Relaxed structures from a DFT study of interstitial Cl in amorphous Ga-Zn oxide (Ga:Zn = 1:1)

They can include metastable forms and reference structures, such as a clean host or a free molecule. Learned potentials proposed many of the starting structures, and made any amorphous part.

A periodic cell (ClGa36O90Zn36, charge -1), relaxed in r2SCAN:
163
Lattice="12.613 0 0 0 12.613 0 0 0 12.613" pbc="T T T"
O 4.347 5.951 0.041
O 10.153 0.764 0.064
O 4.494 8.879 0.06
O 12.178 10.527 0.13
O 2.558 10.594 0.136
Zn 5.645 7.4 0.471
O 8.436 11.039 0.487
O 12.528 7.499 0.605
O 6.763 1.221 0.744
Zn 6.778 3.168 0.812
Zn 9.152 5.136 1.098
O 6.993 8.705 1.066
O 4.003 0.223 1.204
O 0.849 3.093 1.211
Zn 3.919 2.184 1.304
O 11.128 5.037 1.279
Zn 8.97 8.437 1.378
Ga 3.371 9.402 1.438
Zn 0.157 1.265 1.467
Zn 9.358 1.746 1.528
Ga 5.752 0.026 1.807
O 8.421 3.45 1.784
Ga 4.395 5.301 1.756
O 5.208 3.627 1.877
Ga 12.182 10.938 1.893
O 0.857 12.24 2.07
O 5.649 6.551 2.267
Ga 0.474 7.901 2.318
O 2.323 8.128 2.348
Ga 8.836 11.419 2.336
O 11.202 2 2.382
O 8.817 6.653 2.352
Ga 11.603 3.776 2.544
O 10.703 11.734 2.53
O 2.823 5.148 2.585
Zn 2.628 12.505 2.55
Ga 1.911 3.597 2.667
O 6.823 11.469 2.735
O 4.499 9.861 2.84
Zn 6.464 9.534 2.876
O 8.917 9.639 2.907
O 8.766 0.601 3.006
O 2.848 2.039 2.963
O 12.444 9.507 3.045
Ga 7.169 6.645 3.281
O 5.432 1.261 3.499
Zn 10.427 6.349 3.528
O 12.372 6.666 3.494
Zn 5.726 3.473 3.74
O 0.442 3.93 3.716
Zn 10.735 0.611 3.77
Zn 8.511 3.624 3.842
O 10.306 4.359 3.818
Zn 7.162 0.593 4.1
Zn 2.841 7.426 4.148
O 7.074 4.993 4.17
O 7.141 8.257 4.227
O 3.277 12.024 4.298
Ga 3.827 1.549 4.613
Ga 4.059 10.389 4.58
Ga 0.535 5.507 4.726
Ga 8.909 9.021 4.7
Ga 12.079 10.074 4.844
O 9.768 7.379 5.018
O 7.683 2.379 5.1
O 12.51 11.885 5.087
O 4.503 3.31 5.212
O 2.182 5.991 5.239
O 2.923 9.088 5.187
O 10.289 10.284 5.17
O 10.47 1.649 5.47
Cl 4.958 6.94 5.472
O 2.339 1.435 5.621
Zn 10.711 3.615 5.644
Zn 1.727 12.247 5.651
O 5.458 10.468 5.777
O 7.666 12.369 5.792
Zn 6.894 5.482 6.049
O 0.18 8.894 5.998
O 12.113 4.898 6.105
Zn 3.229 4.607 6.185
Ga 8.802 1.163 6.29
Zn 6.113 2.592 6.371
Zn 6.462 8.778 6.376
O 8.227 9.578 6.438
Zn 11.665 0.343 6.523
O 9.278 4.663 6.52
Ga 9.478 6.498 6.593
Ga 1.794 9.292 6.653
Ga 6.101 11.953 6.672
O 5.174 0.978 6.766
Ga 9.658 10.621 6.892
O 7.726 6.924 7.031
O 2.148 11.02 7.193
O 2.091 3.637 7.448
O 6.538 4.167 7.384
O 9.888 12.389 7.361
Zn 2.124 1.726 7.481
O 0.344 0.919 7.72
O 3.935 5.575 7.83
O 10.897 6.772 7.792
O 8.348 1.913 7.9
Ga 12.087 5.319 7.865
Zn 4.069 7.473 7.925
Zn 8.459 3.819 8.062
O 2.302 8.295 8.138
O 10.802 9.956 8.188
O 5.66 8.527 8.276
O 5.944 11.884 8.529
Ga 4.868 0.87 8.748
O 11.337 3.86 8.709
Ga 5.237 4.632 8.668
O 3.057 0.597 8.783
O 0.924 5.821 8.896
Zn 7.201 7.369 8.87
Ga 10.793 8.264 8.861
Zn 12.4 2.172 8.992
Ga 2.349 11.525 8.968
Zn 9.19 0.73 9.14
O 4.892 2.812 9.091
Ga 2.124 4.332 9.102
Zn 5.58 10.178 9.406
Zn 11.621 11.379 9.441
Ga 1.209 7.574 9.453
O 9.072 7.841 9.589
O 6.351 5.751 9.701
O 11.047 0.831 9.829
O 8.817 4.147 9.968
O 12.232 8.319 10.039
O 0.857 11.286 10.012
O 1.221 3.006 10.085
O 3.712 10.701 10.107
O 3.527 4.663 10.301
Ga 10.632 4.227 10.386
O 10.122 10.911 10.63
O 8.086 0.293 10.732
Zn 8.878 9.48 10.662
O 6.955 9.593 10.741
O 4.939 0.916 10.817
O 2.429 7.505 10.839
Ga 4.474 2.898 10.924
Ga 7.311 4.74 10.899
O 11.06 5.866 11.126
Zn 9.39 6.843 11.315
Zn 3.192 9.223 11.258
Ga 11.43 1.402 11.533
Ga 6.543 0.536 11.64
O 11.446 3.205 11.646
O 6.193 3.441 11.584
Ga 2.885 5.865 11.592
Ga 9.328 12.004 11.826
Zn 3.939 11.861 11.929
Ga 1.306 3.052 11.952
Zn 11.713 8.853 11.97
Zn 0.962 11.604 11.95
O 0.535 1.007 12.108
O 1.269 5.066 12.072
O 3.191 2.766 12.245
O 8.047 5.769 12.227
O 9.785 8.474 12.269
Ga 6.814 10.082 12.498
O 5.81 11.586 12.497
Ga 12.236 5.77 12.582

A periodic cell (ClGa36O90Zn36, charge -1), relaxed in HSE06:
163
Lattice="12.613 0 0 0 12.613 0 0 0 12.613" pbc="T T T"
O 4.345 5.946 0.025
O 10.155 0.764 0.061
O 4.453 8.863 0.076
O 12.185 10.504 0.15
O 2.552 10.599 0.153
Zn 5.626 7.412 0.473
O 8.447 11.048 0.485
O 12.529 7.479 0.614
O 6.752 1.22 0.74
Zn 6.781 3.163 0.815
Zn 9.159 5.124 1.1
O 6.98 8.719 1.059
O 4.01 0.218 1.205
O 0.861 3.079 1.196
Zn 3.928 2.178 1.3
O 11.137 5.025 1.28
Zn 8.952 8.427 1.383
Zn 0.145 1.264 1.457
Zn 9.36 1.743 1.53
Ga 3.355 9.4 1.452
Ga 4.399 5.293 1.733
Ga 5.753 0.03 1.81
O 8.421 3.446 1.792
O 5.212 3.624 1.875
Ga 12.181 10.937 1.905
O 0.848 12.242 2.071
O 5.659 6.532 2.249
Ga 0.463 7.899 2.323
Ga 8.839 11.413 2.335
O 11.202 2.006 2.383
O 8.817 6.644 2.35
O 2.303 8.142 2.366
O 2.828 5.135 2.545
O 10.702 11.733 2.53
Zn 2.623 12.506 2.542
Ga 1.907 3.601 2.645
Ga 11.595 3.777 2.553
O 6.821 11.468 2.723
Zn 6.45 9.536 2.869
O 8.925 9.64 2.905
O 4.483 9.854 2.852
O 8.762 0.59 2.999
O 2.845 2.047 2.951
O 12.438 9.505 3.05
Ga 7.168 6.644 3.272
O 5.423 1.249 3.496
Zn 10.424 6.347 3.538
O 12.37 6.669 3.503
Zn 5.725 3.49 3.737
O 0.447 3.938 3.696
Zn 10.721 0.618 3.761
O 10.311 4.358 3.826
Zn 8.51 3.642 3.853
Zn 7.162 0.595 4.098
O 7.068 5.006 4.178
Zn 2.836 7.454 4.165
O 7.145 8.256 4.201
O 3.26 12.013 4.287
Ga 3.818 1.569 4.587
Ga 4.053 10.397 4.587
Ga 0.544 5.505 4.718
Ga 8.903 9.014 4.693
Ga 12.08 10.066 4.849
O 9.754 7.373 5.019
O 7.678 2.379 5.089
O 12.515 11.868 5.1
O 4.506 3.308 5.201
O 2.195 5.979 5.21
O 2.928 9.101 5.214
O 10.294 10.259 5.174
O 10.461 1.645 5.465
Cl 4.97 6.986 5.46
O 2.36 1.424 5.62
Zn 10.73 3.613 5.65
Zn 1.733 12.242 5.649
O 5.446 10.494 5.785
O 7.65 12.383 5.797
O 0.191 8.899 6.004
O 12.146 4.886 6.106
Zn 6.851 5.509 6.056
Zn 3.235 4.623 6.199
Ga 8.8 1.159 6.286
Zn 6.112 2.595 6.363
Zn 6.45 8.814 6.393
O 8.222 9.585 6.419
Zn 11.661 0.34 6.515
O 9.306 4.66 6.526
Ga 9.473 6.491 6.59
Ga 1.793 9.301 6.671
Ga 6.094 11.969 6.685
O 5.186 0.991 6.803
Ga 9.66 10.609 6.884
O 7.733 6.918 7.035
O 2.14 11.023 7.213
O 9.883 12.376 7.348
O 6.54 4.169 7.377
Zn 2.128 1.727 7.476
O 2.13 3.639 7.472
O 0.336 0.953 7.697
O 3.991 5.596 7.801
O 10.899 6.776 7.776
O 8.365 1.911 7.892
Ga 12.082 5.324 7.857
Zn 4.07 7.489 7.928
Zn 8.454 3.816 8.048
O 2.296 8.29 8.143
O 10.786 9.948 8.192
O 5.668 8.536 8.286
O 5.94 11.885 8.536
O 11.344 3.873 8.711
Ga 5.245 4.631 8.666
O 3.062 0.597 8.79
Ga 4.87 0.875 8.76
O 0.921 5.816 8.888
Zn 7.202 7.36 8.867
Ga 10.795 8.257 8.854
Zn 12.381 2.17 8.991
Ga 2.353 11.532 8.982
Zn 9.186 0.722 9.135
O 4.907 2.823 9.102
Ga 2.096 4.315 9.125
Zn 5.587 10.184 9.421
Zn 11.619 11.367 9.448
Ga 1.205 7.564 9.451
O 9.081 7.838 9.589
O 6.356 5.743 9.703
O 11.042 0.829 9.831
O 8.818 4.155 9.952
O 12.23 8.312 10.03
O 0.858 11.29 10.015
O 1.2 2.996 10.1
O 3.707 10.697 10.121
O 3.511 4.67 10.287
Ga 10.626 4.232 10.379
O 10.122 10.912 10.638
O 8.088 0.293 10.739
Zn 8.89 9.471 10.665
O 4.957 0.926 10.813
O 2.414 7.5 10.84
O 6.969 9.609 10.752
Ga 4.495 2.903 10.924
Ga 7.323 4.737 10.893
O 11.071 5.86 11.13
Zn 9.405 6.84 11.311
Zn 3.168 9.223 11.274
Ga 11.423 1.411 11.528
Ga 6.545 0.532 11.641
O 11.406 3.204 11.641
O 6.204 3.451 11.587
Ga 2.881 5.864 11.584
Ga 9.333 12.011 11.823
Zn 3.948 11.838 11.942
Ga 1.327 3.042 11.955
Zn 11.711 8.834 11.986
Zn 0.944 11.597 11.956
O 0.52 1.004 12.104
O 1.273 5.057 12.07
O 3.208 2.765 12.234
O 8.074 5.75 12.215
O 9.781 8.468 12.275
Ga 6.846 10.102 12.502
O 5.817 11.585 12.496
Ga 12.241 5.753 12.583

A periodic cell (Ga36O90Zn36), relaxed in r2SCAN:
162
Lattice="12.613 0 0 0 12.613 0 0 0 12.613" pbc="T T T"
O 12.066 10.588 0.037
O 10.208 0.736 0.086
O 4.435 8.786 0.141
O 2.531 10.547 0.247
Zn 5.681 7.349 0.475
O 8.459 11.002 0.508
O 12.54 7.446 0.563
O 6.691 1.2 0.783
Zn 6.772 3.141 0.879
O 0.864 3.107 1.126
Zn 9.107 5.158 1.128
O 6.988 8.666 1.102
O 3.929 0.182 1.22
Zn 3.849 2.144 1.267
O 11.105 5.03 1.261
Zn 8.961 8.426 1.419
Zn 0.181 1.307 1.453
Zn 9.349 1.764 1.52
Ga 3.366 9.328 1.542
Ga 4.342 5.279 1.641
Ga 12.069 10.974 1.808
Ga 5.692 0.001 1.858
O 8.393 3.476 1.862
O 5.156 3.592 1.895
O 0.783 12.236 2.007
O 5.681 6.413 2.258
Ga 0.4 7.873 2.278
O 11.197 2.012 2.363
O 8.767 6.659 2.413
Ga 8.757 11.42 2.375
O 2.778 5.172 2.474
O 2.211 8.206 2.494
Ga 1.873 3.636 2.582
Ga 11.531 3.794 2.564
O 10.623 11.693 2.605
Zn 2.583 12.268 2.552
O 6.804 11.433 2.714
O 2.795 2.071 2.927
Zn 6.503 9.507 2.933
O 12.285 9.48 2.881
O 4.544 9.657 2.943
O 8.712 0.629 2.983
O 8.788 9.612 2.997
Ga 7.134 6.685 3.367
O 5.329 1.03 3.526
O 12.336 6.665 3.516
Zn 10.403 6.347 3.557
Zn 10.675 0.646 3.743
O 0.424 3.933 3.669
Zn 5.656 3.917 3.707
Zn 8.452 3.699 3.944
O 10.268 4.368 3.854
Zn 7.139 0.673 4.122
O 2.851 11.389 4.212
O 6.989 5.138 4.415
Zn 2.403 7.754 4.386
O 6.972 8.225 4.406
Ga 3.867 1.737 4.471
Ga 0.54 5.48 4.713
Ga 12.205 10.074 4.68
Ga 4.143 10.213 4.677
Ga 8.93 8.987 4.76
O 9.633 7.287 5.03
O 7.692 2.394 5.127
O 4.546 3.393 5.141
O 12.514 11.857 5.094
O 2.187 6.03 5.197
O 10.474 10.033 5.228
O 10.482 1.645 5.449
O 0.791 8.876 5.398
O 2.616 1.228 5.616
Zn 1.741 12.172 5.635
Zn 10.726 3.595 5.669
O 3.496 8.743 5.719
O 5.555 10.569 5.781
O 7.716 12.392 5.774
Zn 3.314 4.735 6.086
O 12.177 4.83 6.114
Ga 8.849 1.152 6.31
Zn 6.484 5.606 6.303
Zn 6.165 2.661 6.367
Zn 6.549 8.903 6.443
Zn 11.716 0.359 6.501
O 8.334 9.612 6.466
O 9.34 4.613 6.617
Ga 9.323 6.438 6.613
Ga 1.934 9.306 6.73
Ga 6.174 12.03 6.716
O 5.295 1.065 6.881
Ga 9.829 10.58 6.884
O 7.611 6.962 7.07
O 4.61 5.847 7.189
O 2.102 11.018 7.274
O 9.983 12.348 7.338
Zn 2.26 1.776 7.412
O 2.418 3.702 7.426
O 6.552 4.113 7.535
O 0.428 1.116 7.552
Zn 4.078 7.678 7.578
O 10.819 6.801 7.729
Ga 11.949 5.326 7.842
O 8.445 1.855 7.944
Zn 8.435 3.766 8.11
O 2.263 8.229 8.176
O 5.668 8.615 8.233
O 10.973 9.893 8.163
O 5.972 11.886 8.564
O 11.32 3.838 8.723
Ga 5.125 4.732 8.702
O 3.098 0.609 8.781
Ga 4.911 0.902 8.768
O 0.827 5.821 8.826
Zn 7.127 7.403 8.934
Ga 10.749 8.23 8.887
Zn 12.383 2.145 8.955
Ga 2.388 11.557 9.037
Ga 2.001 4.34 9.055
Zn 9.247 0.636 9.165
O 4.822 2.885 9.171
Zn 5.584 10.205 9.443
Ga 1.161 7.537 9.489
Zn 11.668 11.28 9.503
O 9.045 7.831 9.615
O 11.123 0.774 9.822
O 6.301 5.797 9.753
O 3.485 5.083 9.881
O 1.256 2.97 10.02
O 8.796 4.155 10.008
O 12.183 8.282 10.066
O 0.895 11.291 10.063
O 3.719 10.707 10.191
Ga 10.608 4.198 10.396
O 10.059 10.899 10.552
Zn 8.846 9.452 10.704
O 8.135 0.271 10.79
O 5.025 0.879 10.822
O 6.921 9.544 10.787
Ga 7.293 4.775 10.914
O 2.299 7.568 10.929
Ga 4.63 2.751 10.983
O 11.05 5.84 11.119
Zn 9.398 6.831 11.349
Zn 3.159 9.218 11.335
Ga 11.471 1.374 11.526
Ga 2.911 5.91 11.472
O 11.486 3.18 11.617
O 6.249 3.442 11.643
Ga 6.593 0.456 11.696
Ga 1.325 3.044 11.887
O 1.301 5.05 11.947
Ga 9.387 11.959 11.858
Zn 11.716 8.826 11.981
Zn 0.985 11.609 12.008
Zn 3.93 11.774 12.002
O 0.597 1.023 12.081
O 3.254 2.873 12.18
O 8.017 5.805 12.255
O 9.78 8.468 12.311
Ga 12.255 5.711 12.544
O 4.384 5.9 12.537
Ga 6.827 10.051 12.547
O 5.8 11.539 12.542
